Relaxed crystal structures

BiSb3O4Br4 (Amm2), relaxed in r2SCAN+D4:
{"group": "Amm2", "cell": {"a": 3.83, "b": 7.668, "c": 16.728}, "sites": [["Bi", "2a", 0, 0, 0], ["Sb", "2a", 0, 0, 0.4814], ["Sb", "4e", 0.5, 0.2446, 0.8445], ["O", "2b", 0.5, 0, 0.4173], ["O", "2b", 0.5, 0, 0.9141], ["O", "4d", 0, 0.2395, 0.4154], ["Br", "2a", 0, 0, 0.251], ["Br", "2a", 0, 0, 0.7499], ["Br", "4e", 0.5, 0.2402, 0.0854]]}

BiBr (C2/m), relaxed in r2SCAN+D4:
{"group": "C2/m", "cell": {"a": 13.811, "b": 4.24, "c": 10.272, "beta": 109.16}, "sites": [["Bi", "4i", 0.171, 0, 0.9922], ["Bi", "4i", 0.2165, 0, 0.3037], ["Br", "4i", 0.5627, 0, 0.249], ["Br", "4i", 0.8702, 0, 0.3721]]}

BiSb (R3m), relaxed in r2SCAN+D4:
{"group": "R3m", "cell": {"a": 4.437, "c": 11.768}, "sites": [["Bi", "3a", 0, 0, 0.234], ["Sb", "3a", 0, 0, 0.7686]]}

BiSb (Imm2), relaxed in r2SCAN+D4:
{"group": "Imm2", "cell": {"a": 4.4, "b": 6.334, "c": 4.768}, "sites": [["Bi", "2a", 0, 0, 0], ["Sb", "2b", 0, 0.5, 0.0823]]}

BiSb (Pnma), relaxed in r2SCAN+D4:
{"group": "Pnma", "cell": {"a": 12.877, "b": 4.437, "c": 4.674}, "sites": [["Bi", "4c", 0.1392, 0.25, 0.243], ["Sb", "4c", 0.8728, 0.25, 0.1881]]}

BiSb (Pnma), relaxed in r2SCAN+D4:
{"group": "Pnma", "cell": {"a": 25.496, "b": 4.422, "c": 4.699}, "sites": [["Bi", "4c", 0.0679, 0.25, 0.1698], ["Sb", "4c", 0.188, 0.25, 0.2436], ["Bi", "4c", 0.3155, 0.25, 0.1709], ["Sb", "4c", 0.4366, 0.25, 0.2442]]}

BiSb (Cmc21), no spin, relaxed in r2SCAN+D4:
{"group": "Cmc2_1", "cell": {"a": 4.388, "b": 25.461, "c": 4.853}, "sites": [["Bi", "4a", 0, 0.0688, 0], ["Bi", "4a", 0, 0.319, 0.0024], ["Sb", "4a", 0, 0.1852, 0.0887], ["Sb", "4a", 0, 0.4361, 0.0892]]}

Bi7Sb (R3m), relaxed in r2SCAN+D4:
{"group": "R3m", "cell": {"a": 8.991, "c": 12.178}, "sites": [["Sb", "3a", 0, 0, 0.229], ["Bi", "9b", 0.4998, 0.5002, 0.233], ["Bi", "3a", 0, 0, 0.7675], ["Bi", "9b", 0.4974, 0.5026, 0.7679]]}

BiSb (Cmc21), relaxed in r2SCAN+D4:
{"group": "Cmc2_1", "cell": {"a": 4.393, "b": 38.157, "c": 4.816}, "sites": [["Bi", "4a", 0, 0.0454, 0], ["Sb", "4a", 0, 0.1237, 0.0886], ["Bi", "4a", 0, 0.2106, -0.0027], ["Sb", "4a", 0, 0.291, 0.0844], ["Bi", "4a", 0, 0.3779, 0.0062], ["Sb", "4a", 0, 0.4566, 0.0882]]}

Bi3Sb (Cmc21), no spin, relaxed in r2SCAN+D4:
{"group": "Cmc2_1", "cell": {"a": 4.437, "b": 25.647, "c": 4.867}, "sites": [["Bi", "4a", 0, 0.0724, 0], ["Sb", "4a", 0, 0.188, 0.0836], ["Bi", "4a", 0, 0.3184, -0.0072], ["Bi", "4a", 0, 0.4393, 0.0767]]}

Bi3Sb (Pnma), relaxed in r2SCAN+D4:
{"group": "Pnma", "cell": {"a": 25.576, "b": 4.457, "c": 4.815}, "sites": [["Bi", "4c", 0.0592, 0.25, 0.3558], ["Bi", "4c", 0.1826, 0.25, 0.4326], ["Sb", "4c", 0.3109, 0.25, 0.3455], ["Bi", "4c", 0.4281, 0.25, 0.4309]]}

BiSb (Pnma), no spin, relaxed in r2SCAN+D4:
{"group": "Pnma", "cell": {"a": 25.496, "b": 4.422, "c": 4.699}, "sites": [["Sb", "4c", 0.0634, 0.25, 0.2558], ["Bi", "4c", 0.1845, 0.25, 0.3291], ["Sb", "4c", 0.312, 0.25, 0.2564], ["Bi", "4c", 0.4321, 0.25, 0.3301]]}

Bi3Sb (Pmc21), relaxed in r2SCAN:
{"group": "Pmc2_1", "cell": {"a": 4.503, "b": 4.731, "c": 13.458}, "sites": [["Bi", "2a", 0, -0.009, 0], ["Sb", "2a", 0, 0.0273, 0.2179], ["Bi", "2b", 0.5, 0.6043, 0.241], ["Bi", "2b", 0.5, 0.4281, 0.9682]]}

Bi11Sb (Pm), relaxed in r2SCAN+D4:
{"group": "Pm", "cell": {"a": 7.805, "b": 13.518, "c": 4.806, "beta": 122.65}, "sites": [["Sb", "1a", 0.0623, 0, 0.187], ["Bi", "2c", 0.0676, 0.3317, 0.1984], ["Bi", "1b", 0.5667, 0.5, 0.1992], ["Bi", "2c", 0.5672, 0.1659, 0.1983], ["Bi", "1a", 0.6079, 0, 0.8021], ["Bi", "2c", 0.6018, 0.3331, 0.8012], ["Bi", "1b", 0.1011, 0.5, 0.8018], ["Bi", "2c", 0.1005, 0.1626, 0.802]]}

Bi11Sb (Cm), relaxed in r2SCAN+D4:
{"group": "Cm", "cell": {"a": 8.513, "b": 13.539, "c": 7.788, "beta": 107.96}, "sites": [["Sb", "2a", 0.0935, 0, 0.0314], ["Bi", "4b", 0.095, 0.3331, 0.0325], ["Bi", "2a", 0.5939, 0, 0.5332], ["Bi", "4b", 0.097, 0.1674, 0.5313], ["Bi", "2a", 0.9015, 0, 0.2943], ["Bi", "4b", 0.8945, 0.3338, 0.2982], ["Bi", "2a", 0.394, 0, 0.7993], ["Bi", "4b", 0.9007, 0.1631, 0.802]]}

Bi11Sb (P3m1), relaxed in r2SCAN+D4:
{"group": "P3m1", "cell": {"a": 4.505, "c": 24.235}, "sites": [["Bi", "1a", 0, 0, 0], ["Sb", "1b", "1/3", "2/3", 0.0628], ["Bi", "1c", "2/3", "1/3", 0.1584], ["Bi", "1a", 0, 0, 0.2252], ["Bi", "1b", "1/3", "2/3", 0.3267], ["Bi", "1c", "2/3", "1/3", 0.3934], ["Bi", "1a", 0, 0, 0.495], ["Bi", "1b", "1/3", "2/3", 0.5617], ["Bi", "1c", "2/3", "1/3", 0.6632], ["Bi", "1a", 0, 0, 0.7299], ["Bi", "1b", "1/3", "2/3", 0.8315], ["Bi", "1c", "2/3", "1/3", 0.8981]]}
